Relaxed point defects in ZnGaAsS (R3m)

Each is one defect in a periodic cell, named by the atoms that it adds and removes. Nearby atoms may have rearranged, and its site needn't be the most stable one. Unless it was free, the lattice is the bulk crystal's, which may come from another functional.

N in place of one As atom (As11Ga12NS12Zn12, charge +2), loosely relaxed in r2SCAN:
48
Lattice="-7.8437 2.2643 -6.3875 -1.9609 -7.925 -6.3875 -9.8046 1.1321 6.3875" pbc="T T T"
N -7.841 -4.767 -9.945
Ga -9.587 -3.579 -9.814
As -11.587 -4.598 -8.823
Zn -5.892 -1.719 -6.589
Zn -2.075 -7.751 -6.358
Zn -11.74 -4.527 -6.384
Zn -4 -4.457 -6.424
Zn -15.559 -4.353 -6.376
Zn -9.836 -1.161 -6.427
Zn -7.855 -4.611 -5.709
S -15.654 -2.106 -5.725
S -5.864 -5.708 -5.553
S -13.705 -5.632 -5.573
S -11.769 -2.278 -5.607
S -7.876 -2.316 -5.565
S -9.765 1.092 -5.584
S -9.822 -5.711 -5.533
S -17.656 -4.635 -5.079
Ga -15.935 -2.48 -3.477
Ga -11.882 -2.294 -3.269
Ga -9.834 1.082 -3.251
Ga -5.79 -5.757 -3.158
Ga -13.679 -5.689 -3.22
Ga -3.932 -2.366 -3.239
Ga -7.836 -2.247 -3.167
Ga -13.767 1.01 -3.222
Ga -9.763 -5.676 -3.143
Ga -5.847 1.153 -2.983
As -1.916 -3.548 -2.457
As -13.906 -3.417 -2.469
As -9.863 -3.367 -2.457
As -15.79 -0.193 -2.528
As -7.821 -6.898 -2.385
As -5.893 -3.452 -2.426
As -3.863 -0.056 -2.388
As -11.779 -0.049 -2.413
As -7.85 0.035 -2.356
Zn -9.826 -3.283 -0.054
Zn -5.796 -3.328 -0.011
Zn -3.892 -0.062 0.041
Zn -11.742 0.054 0.001
Zn -7.835 -0.051 0.076
S -11.837 -4.372 0.688
S -13.712 -1.104 0.803
S -9.823 -1.084 0.834
S -5.86 -1.125 0.823
Ga -9.845 -1.144 3.178
As -9.763 1.1 4.021

N in place of one As atom (As11Ga12NS12Zn12, charge -2), loosely relaxed in r2SCAN:
48
Lattice="-7.8437 2.2643 -6.3875 -1.9609 -7.925 -6.3875 -9.8046 1.1321 6.3875" pbc="T T T"
Ga -9.53 -3.605 -9.499
N -7.899 -4.563 -8.848
As -11.712 -4.506 -8.83
Zn -7.879 -4.552 -6.8
Zn -19.567 -4.504 -6.381
Zn -15.688 -4.503 -6.409
Zn -11.763 -4.543 -6.392
Zn -9.775 -1.107 -6.405
S -5.894 -5.629 -5.675
S -7.829 -2.293 -5.672
S -13.731 -5.658 -5.577
S -9.784 -5.651 -5.632
S -15.681 -2.26 -5.618
S -11.766 -2.252 -5.615
S -9.793 1.144 -5.578
Ga -9.806 -5.658 -3.262
Ga -5.856 -5.671 -3.305
Ga -11.816 -2.297 -3.261
Ga -3.893 -2.255 -3.256
Ga -7.814 -2.237 -3.302
Ga -13.778 1.088 -3.257
Ga -13.743 -5.633 -3.192
Ga -16.051 -2.488 -3.16
Ga -9.803 1.135 -3.213
Ga -5.924 1.474 -3.117
As -7.839 -6.829 -2.462
As -9.813 -3.367 -2.465
As -5.857 -3.395 -2.466
As -1.941 -3.465 -2.444
As -13.816 -3.346 -2.429
As -15.685 -0.118 -2.424
As -11.777 -0.014 -2.444
As -7.795 0.041 -2.449
As -3.982 0.043 -2.448
Zn -13.667 -3.424 0.001
Zn -9.782 -3.411 -0.024
Zn -5.903 -3.399 -0.028
Zn -11.757 0.003 0.001
Zn -7.859 0.011 -0.011
Zn -3.892 0.021 -0.021
Zn -15.687 0.061 0.008
S -13.717 -1.128 0.785
S -9.804 -1.14 0.812
S -5.874 -1.133 0.777
S -11.699 -4.542 0.856
S -15.668 2.325 0.855
Ga -9.777 -1.163 3.197
As -9.81 1.128 3.959

N in place of one As atom (As23Ga24NS24Zn24), relaxed in r2SCAN:
96
Lattice="11.7655 6.7928 0 11.7655 -6.7928 0 -3.9218 4.5285 -12.775" pbc="T T T"
Zn 1.98 1.14 -12.762
Zn 5.876 1.143 -12.767
Zn 5.882 7.94 -12.763
Zn 9.8 7.913 -12.764
Zn 0.054 4.506 -12.733
Zn 7.792 4.496 -12.721
Zn 15.695 4.584 -12.724
S 7.851 0.007 -11.972
S 11.787 -0.007 -11.973
S -1.936 3.391 -11.973
S 9.787 3.384 -11.973
S 13.729 3.417 -11.972
S 17.661 3.425 -11.971
S 3.922 6.803 -11.974
S 7.827 6.781 -11.965
S 11.767 6.786 -11.978
S 3.928 0.072 -11.885
S 2.023 3.363 -11.891
S 5.809 3.367 -11.893
Ga 7.852 -0.001 -9.614
Ga 11.806 -0.039 -9.623
Ga -1.902 3.376 -9.623
Ga 9.742 3.382 -9.625
Ga 13.741 3.463 -9.622
Ga 17.636 3.457 -9.622
Ga 3.921 6.805 -9.618
Ga 7.797 6.753 -9.617
Ga 11.76 6.789 -9.624
Ga 3.927 0.338 -9.504
Ga 2.25 3.232 -9.507
Ga 5.585 3.229 -9.505
N 3.924 2.267 -8.902
As 9.822 -1.144 -8.815
As 5.841 -1.043 -8.807
As 0.109 2.259 -8.813
As 7.74 2.263 -8.81
As 11.768 2.27 -8.834
As 15.69 2.285 -8.81
As 2.016 5.579 -8.813
As 5.827 5.573 -8.812
As 9.796 5.655 -8.812
As 13.782 5.76 -8.812
As 7.848 9.057 -8.825
Zn 3.918 2.271 -6.798
Zn 5.892 -1.115 -6.386
Zn 9.816 -1.128 -6.385
Zn 13.739 -1.121 -6.389
Zn 0.009 2.257 -6.386
Zn 7.842 2.261 -6.383
Zn 11.767 2.272 -6.404
Zn 15.689 2.27 -6.376
Zn 19.612 2.271 -6.397
Zn 5.873 5.668 -6.39
Zn 9.805 5.662 -6.382
Zn 13.724 5.675 -6.39
S 2.024 1.167 -5.666
S 5.829 1.171 -5.671
S 3.921 4.474 -5.676
S 7.846 -2.258 -5.597
S 11.774 -2.263 -5.589
S 9.807 1.141 -5.591
S 13.72 1.136 -5.586
S 17.653 1.133 -5.59
S 7.843 4.538 -5.581
S 11.772 4.533 -5.593
S 15.689 4.537 -5.589
S 9.809 7.931 -5.592
Ga 15.687 -2.289 -3.306
Ga 2.002 1.139 -3.29
Ga 5.861 1.151 -3.298
Ga 7.845 -2.26 -3.245
Ga 11.763 -2.258 -3.24
Ga 9.802 1.131 -3.237
Ga 13.718 1.127 -3.229
Ga 17.649 1.136 -3.236
Ga 21.576 1.137 -3.238
Ga 7.853 4.549 -3.229
Ga 11.771 4.536 -3.241
Ga 15.693 4.527 -3.24
As 15.689 -0.024 -2.453
As 9.808 -3.393 -2.42
As 13.736 -3.399 -2.445
As 3.945 -0.005 -2.412
As 7.823 0.012 -2.449
As 11.756 -0.004 -2.39
As 19.617 0.023 -2.393
As 5.888 3.406 -2.448
As 9.814 3.399 -2.422
As 13.732 3.396 -2.42
As 17.656 3.399 -2.416
As 11.799 6.81 -2.45
Zn 13.737 -3.41 -0.006
Zn 17.657 -3.383 -0.009
Zn 0.029 0.016 -0.007
Zn 7.833 -0.001 -0.01
Zn 15.675 -0.007 -0.01
